Relaxed structures: C2/m TaSb2(10-1) on I4/mmm Ca4As2O(001)

5 cells of TaSb2(10-1) on 8 of Ca4As2O(001), with [101] along [010]; the film is strained by −1.3% and −3.3% in the plane and +1.8% along its normal. The learned potential PET-MAD placed the film on the substrate, for up to three pairs of terminations. DFT then relaxed up to 6 Å on each side of the interface, with the rest of the substrate held and the rest of the film rigid, and the same atoms of each slab alone.

The interface (48 As, 96 Ca, 24 O, 60 Sb and 30 Ta atoms), relaxed in r2SCAN+rVV10:
258
Lattice="9.0607 0 0 0 18.1214 0 0 0 48" pbc="T T F"
Ca 0.002 0.004 7.15
Ca 4.532 0.004 7.15
Ca 0.002 4.535 7.15
Ca 4.532 4.535 7.15
Ca 0.002 9.065 7.15
Ca 4.532 9.065 7.15
Ca 0.002 13.595 7.15
Ca 4.532 13.595 7.15
As 2.263 2.263 7.556
As 6.793 2.263 7.556
As 2.263 6.793 7.556
As 6.793 6.793 7.556
As 2.263 11.324 7.556
As 6.793 11.324 7.556
As 2.263 15.854 7.556
As 6.793 15.854 7.556
O -0.001 -0.001 9.621
O 4.53 -0.001 9.621
O -0.001 4.529 9.621
O 4.53 4.529 9.621
O -0.001 9.06 9.621
O 4.53 9.06 9.621
O -0.001 13.59 9.621
O 4.53 13.59 9.621
Ca 2.263 0 9.668
Ca 6.793 0 9.668
Ca 4.527 2.265 9.671
Ca 9.058 2.265 9.671
Ca 2.263 4.531 9.668
Ca 6.793 4.531 9.668
Ca 4.527 6.795 9.671
Ca 9.058 6.795 9.671
Ca 2.263 9.061 9.668
Ca 6.793 9.061 9.668
Ca 4.527 11.326 9.671
Ca 9.058 11.326 9.671
Ca 2.263 13.591 9.668
Ca 6.793 13.591 9.668
Ca 4.527 15.856 9.671
Ca 9.058 15.856 9.671
As 2.265 2.265 11.769
As 6.795 2.265 11.769
As 2.265 6.795 11.769
As 6.795 6.795 11.769
As 2.265 11.326 11.769
As 6.795 11.326 11.769
As 2.265 15.856 11.769
As 6.795 15.856 11.769
Ca 0 0 12.298
Ca 4.53 0 12.298
Ca 0 4.53 12.298
Ca 4.53 4.53 12.298
Ca 0 9.061 12.298
Ca 4.53 9.061 12.298
Ca 0 13.591 12.298
Ca 4.53 13.591 12.298
Ca 2.265 2.265 14.714
Ca 6.795 2.265 14.714
Ca 2.265 6.795 14.714
Ca 6.795 6.795 14.714
Ca 2.265 11.326 14.714
Ca 6.795 11.326 14.714
Ca 2.265 15.856 14.714
Ca 6.795 15.856 14.714
As 0 0 15.243
As 4.53 0 15.243
As 0 4.53 15.243
As 4.53 4.53 15.243
As 0 9.061 15.243
As 4.53 9.061 15.243
As 0 13.591 15.243
As 4.53 13.591 15.243
Ca 2.265 0 17.345
Ca 6.795 0 17.345
Ca 0 2.265 17.345
O 2.265 2.265 17.345
Ca 4.53 2.265 17.345
O 6.795 2.265 17.345
Ca 2.265 4.53 17.345
Ca 6.795 4.53 17.345
Ca 0 6.795 17.345
O 2.265 6.795 17.345
Ca 4.53 6.795 17.345
O 6.795 6.795 17.345
Ca 2.265 9.061 17.345
Ca 6.795 9.061 17.345
Ca 0 11.326 17.345
O 2.265 11.326 17.345
Ca 4.53 11.326 17.345
O 6.795 11.326 17.345
Ca 2.265 13.591 17.345
Ca 6.795 13.591 17.345
Ca 0 15.856 17.345
O 2.265 15.856 17.345
Ca 4.53 15.856 17.345
O 6.795 15.856 17.345
As 0 0 19.448
As 4.53 0 19.448
As 0 4.53 19.448
As 4.53 4.53 19.448
As 0 9.061 19.448
As 4.53 9.061 19.448
As 0 13.591 19.448
As 4.53 13.591 19.448
Ca 2.265 2.265 19.977
Ca 6.795 2.265 19.977
Ca 2.265 6.795 19.977
Ca 6.795 6.795 19.977
Ca 2.265 11.326 19.977
Ca 6.795 11.326 19.977
Ca 2.265 15.856 19.977
Ca 6.795 15.856 19.977
Ca 0 0 22.393
Ca 4.53 0 22.393
Ca 0 4.53 22.393
Ca 4.53 4.53 22.393
Ca 0 9.061 22.393
Ca 4.53 9.061 22.393
Ca 0 13.591 22.393
Ca 4.53 13.591 22.393
As 2.265 2.265 22.922
As 6.795 2.265 22.922
As 2.265 6.795 22.922
As 6.795 6.795 22.922
As 2.265 11.326 22.922
As 6.795 11.326 22.922
As 2.265 15.856 22.922
As 6.795 15.856 22.922
O 4.523 9.085 24.736
O 4.523 13.567 24.737
O 4.528 4.557 24.802
O 4.528 18.095 24.801
Ca 6.773 0.015 24.942
Ca 6.773 4.516 24.941
Ca 2.294 0.011 24.998
Ca 0 2.265 24.97
Ca 4.538 2.265 24.962
O 0.008 4.549 25.029
Ca 2.294 4.52 24.997
Ca 4.542 6.814 25.024
Ca 9.034 6.804 24.977
Ca 6.748 9.041 24.974
Ca 2.292 9.067 25.022
Ca 9.027 11.326 24.953
Ca 2.292 13.585 25.022
Ca 6.748 13.611 24.975
Ca 4.542 15.839 25.024
Ca 9.034 15.848 24.978
O 0.007 18.103 25.032
O 9.038 9.076 25.054
Ca 4.535 11.326 25.082
O 9.038 13.576 25.055
As 2.326 2.265 26.927
As 6.764 2.266 26.942
As 6.762 6.778 27.018
As 6.762 15.873 27.021
As 2.284 6.895 27.109
As 2.199 11.327 27.083
As 2.285 15.757 27.11
As 6.734 11.325 27.225
Ca 8.995 0.043 27.549
Ca 8.996 4.491 27.548
Ca 8.982 9.081 27.577
Ca 8.982 13.569 27.577
Ca 4.753 0.167 27.913
Ca 4.753 4.368 27.909
Ca 4.893 8.842 28.338
Ca 4.885 13.807 28.336
Sb 1.913 11.33 29.741
Sb 2.076 0.518 29.821
Sb 2.076 4.021 29.821
Sb 2.009 7.584 29.764
Sb 2.007 15.075 29.764
Sb 7.327 7.5 30.096
Sb 7.465 11.328 30.111
Sb 7.328 15.159 30.093
Sb 7.26 0.541 30.161
Sb 7.26 3.998 30.161
Ta 0.183 9.385 31.083
Ta 0.182 13.273 31.082
Ta 0.198 2.269 31.227
Ta 0.196 5.817 31.206
Ta 0.196 16.843 31.206
Ta 3.03 9.492 31.673
Ta 3.031 13.168 31.673
Ta 3.01 2.269 31.814
Ta 3.022 5.861 31.777
Ta 3.022 16.799 31.776
Sb 5.189 11.33 31.964
Sb 5.197 7.687 32.078
Sb 5.197 14.974 32.076
Sb 5.204 0.471 32.168
Sb 5.204 4.068 32.169
Sb 1.291 11.33 32.992
Sb 1.316 0.465 33.148
Sb 1.316 4.073 33.148
Sb 1.327 7.69 33.083
Sb 1.327 14.968 33.083
Sb 7.802 9.513 33.631
Sb 7.801 13.147 33.631
Sb 7.793 2.269 33.691
Sb 7.792 5.896 33.68
Sb 7.791 16.763 33.68
Sb 4.001 2.271 34.448
Sb 3.994 5.91 34.423
Sb 3.973 9.536 34.357
Sb 3.974 13.127 34.356
Sb 3.994 16.753 34.422
Ta 6.03 11.332 34.944
Ta 6.039 0.454 35.011
Ta 6.039 4.088 35.011
Ta 6.029 7.724 34.984
Ta 6.029 14.94 34.983
Ta 8.959 0.454 35.635
Ta 8.959 4.078 35.635
Ta 8.959 7.702 35.635
Ta 8.959 11.326 35.635
Ta 8.959 14.951 35.635
Sb 1.922 2.267 36.28
Sb 1.922 5.892 36.28
Sb 1.922 9.516 36.28
Sb 1.922 13.14 36.28
Sb 1.922 16.765 36.28
Sb 7.219 2.275 36.993
Sb 7.219 5.9 36.993
Sb 7.219 9.524 36.993
Sb 7.219 13.148 36.993
Sb 7.219 16.772 36.993
Sb 4.636 0.467 37.561
Sb 4.636 4.091 37.561
Sb 4.636 7.715 37.561
Sb 4.636 11.339 37.561
Sb 4.636 14.964 37.561
Sb 0.74 0.458 38.594
Sb 0.74 4.082 38.594
Sb 0.74 7.707 38.594
Sb 0.74 11.331 38.594
Sb 0.74 14.955 38.594
Ta 2.939 2.274 38.923
Ta 2.939 5.898 38.923
Ta 2.939 9.522 38.923
Ta 2.939 13.146 38.923
Ta 2.939 16.771 38.923
Ta 5.795 2.279 39.463
Ta 5.795 5.903 39.463
Ta 5.795 9.527 39.463
Ta 5.795 13.152 39.463
Ta 5.795 16.776 39.463
Sb 7.707 0.467 40.495
Sb 7.707 4.092 40.495
Sb 7.707 7.716 40.495
Sb 7.707 11.34 40.495
Sb 7.707 14.965 40.495
Sb 3.985 0.463 40.958
Sb 3.985 4.087 40.958
Sb 3.985 7.711 40.958
Sb 3.985 11.335 40.958
Sb 3.985 14.96 40.958

The strained slab of C2/m TaSb2(10-1) alone (60 Sb and 30 Ta atoms), relaxed in r2SCAN+rVV10:
90
Lattice="9.0607 0 0 0 18.1214 0 0 0 25.6" pbc="T T F"
Sb 1.982 0.458 7.229
Sb 1.982 4.082 7.229
Sb 1.982 7.706 7.229
Sb 1.982 11.331 7.229
Sb 1.982 14.955 7.229
Sb 7.294 0.457 7.615
Sb 7.294 4.082 7.615
Sb 7.294 7.706 7.615
Sb 7.294 11.33 7.615
Sb 7.294 14.954 7.615
Ta 0.196 2.27 8.634
Ta 0.196 5.894 8.634
Ta 0.196 9.518 8.634
Ta 0.196 13.143 8.634
Ta 0.196 16.767 8.634
Ta 3.058 2.27 9.177
Ta 3.058 5.895 9.177
Ta 3.058 9.519 9.177
Ta 3.058 13.143 9.177
Ta 3.058 16.767 9.177
Sb 5.254 0.458 9.589
Sb 5.254 4.083 9.589
Sb 5.254 7.707 9.589
Sb 5.254 11.331 9.589
Sb 5.254 14.956 9.589
Sb 1.333 0.458 10.55
Sb 1.333 4.082 10.55
Sb 1.333 7.706 10.55
Sb 1.333 11.33 10.55
Sb 1.333 14.955 10.55
Sb 7.815 2.271 11.144
Sb 7.815 5.896 11.144
Sb 7.815 9.52 11.144
Sb 7.815 13.144 11.144
Sb 7.815 16.768 11.144
Sb 3.991 2.273 11.872
Sb 3.991 5.897 11.872
Sb 3.991 9.522 11.872
Sb 3.991 13.146 11.872
Sb 3.991 16.77 11.872
Ta 6.045 0.461 12.462
Ta 6.045 4.086 12.462
Ta 6.045 7.71 12.462
Ta 6.045 11.334 12.462
Ta 6.045 14.959 12.462
Ta 8.972 0.456 13.11
Ta 8.972 4.08 13.11
Ta 8.972 7.704 13.11
Ta 8.972 11.329 13.11
Ta 8.972 14.953 13.11
Sb 1.935 2.27 13.755
Sb 1.935 5.894 13.755
Sb 1.935 9.518 13.755
Sb 1.935 13.142 13.755
Sb 1.935 16.767 13.755
Sb 7.232 2.278 14.467
Sb 7.232 5.902 14.467
Sb 7.232 9.526 14.467
Sb 7.232 13.15 14.467
Sb 7.232 16.775 14.467
Sb 4.649 0.469 15.035
Sb 4.649 4.093 15.035
Sb 4.649 7.717 15.035
Sb 4.649 11.342 15.035
Sb 4.649 14.966 15.035
Sb 0.753 0.46 16.069
Sb 0.753 4.085 16.069
Sb 0.753 7.709 16.069
Sb 0.753 11.333 16.069
Sb 0.753 14.957 16.069
Ta 2.952 2.276 16.398
Ta 2.952 5.9 16.398
Ta 2.952 9.524 16.398
Ta 2.952 13.149 16.398
Ta 2.952 16.773 16.398
Ta 5.808 2.281 16.938
Ta 5.808 5.905 16.938
Ta 5.808 9.53 16.938
Ta 5.808 13.154 16.938
Ta 5.808 16.778 16.938
Sb 7.72 0.47 17.97
Sb 7.72 4.094 17.97
Sb 7.72 7.718 17.97
Sb 7.72 11.342 17.97
Sb 7.72 14.967 17.97
Sb 3.998 0.465 18.432
Sb 3.998 4.089 18.432
Sb 3.998 7.713 18.432
Sb 3.998 11.338 18.432
Sb 3.998 14.962 18.432
